Relaxed point defects in RuSbTe (P21/c)

Each is one defect in a periodic cell, named by the atoms that it adds and removes. Nearby atoms may have rearranged, and its site needn't be the most stable one. Unless it was free, the lattice is the bulk crystal's, which may come from another functional.

One Te vacancy (Ru24Sb24Te23), relaxed in r2SCAN+rVV10:
71
Lattice="1.2048 0 12.2076 9.3322 -6.5437 -6.1343 18.6643 0 -12.2687" pbc="T T T"
Te 26.47 -5.604 -17.317
Sb 20.733 -4.164 -11.549
Te 23.764 -5.674 -11.182
Te 17.151 -5.642 -11.17
Ru 19.595 -6.431 -11.082
Ru 23.009 -3.271 -10.48
Ru 16.387 -3.249 -10.463
Te 18.814 -2.357 -10.311
Sb 15.258 -0.897 -9.931
Sb 19.376 -5.62 -8.522
Sb 25.991 -5.622 -8.511
Te 15.803 -4.159 -8.108
Te 22.435 -4.15 -8.12
Ru 18.229 -3.268 -7.963
Ru 21.667 -6.539 -7.435
Ru 28.29 -6.538 -7.447
Ru 15.035 -0.006 -7.408
Te 17.464 -0.878 -7.261
Sb 20.521 -2.353 -6.89
Sb 13.909 -2.34 -6.877
Sb 11.516 -4.254 -5.49
Sb 18.019 -4.192 -5.454
Sb 24.594 -4.204 -5.475
Te 21.063 -5.664 -5.071
Te 14.462 -5.679 -5.05
Ru 10.265 -6.47 -4.875
Ru 16.886 -6.539 -4.914
Ru 16.861 -0.001 -4.892
Ru 6.882 -3.293 -4.411
Ru 13.658 -3.277 -4.361
Ru 20.291 -3.266 -4.368
Te 16.105 -2.395 -4.212
Te 22.718 -2.382 -4.224
Sb 5.905 -0.939 -3.797
Sb 12.459 -0.92 -3.834
Sb 19.158 -0.915 -3.832
Sb 16.676 -5.631 -2.387
Sb 23.307 -5.617 -2.41
Sb 10.054 -5.592 -2.316
Te 13.122 -4.16 -1.978
Te 6.513 -4.144 -2.004
Te 19.714 -4.146 -2.013
Ru 15.538 -3.276 -1.854
Ru 22.141 -3.273 -1.86
Ru 8.948 -3.325 -1.622
Ru 18.966 -6.537 -1.318
Ru 5.715 -0.009 -1.28
Te 8.148 -0.92 -1.155
Te 14.755 -0.884 -1.157
Sb 11.221 -2.344 -0.809
Sb 17.815 -2.343 -0.771
Sb 4.6 -2.385 -0.748
Sb 8.67 -4.206 0.745
Sb 15.31 -4.183 0.672
Te 11.737 -5.663 1.065
Ru 14.166 -6.532 1.216
Ru 14.157 -0.002 1.21
Ru 10.967 -3.28 1.757
Te 6.775 -2.38 1.946
Te 13.392 -2.395 1.899
Sb 3.214 -0.913 2.333
Sb 9.833 -0.924 2.302
Sb 13.963 -5.641 3.729
Te 10.379 -4.152 4.111
Ru 6.198 -3.268 4.305
Ru 12.816 -3.284 4.289
Ru 3.011 -0.004 4.844
Te 5.443 -0.883 4.996
Te 12.054 -0.878 4.965
Sb 8.551 -2.344 5.418
Te 2.711 -0.884 11.103
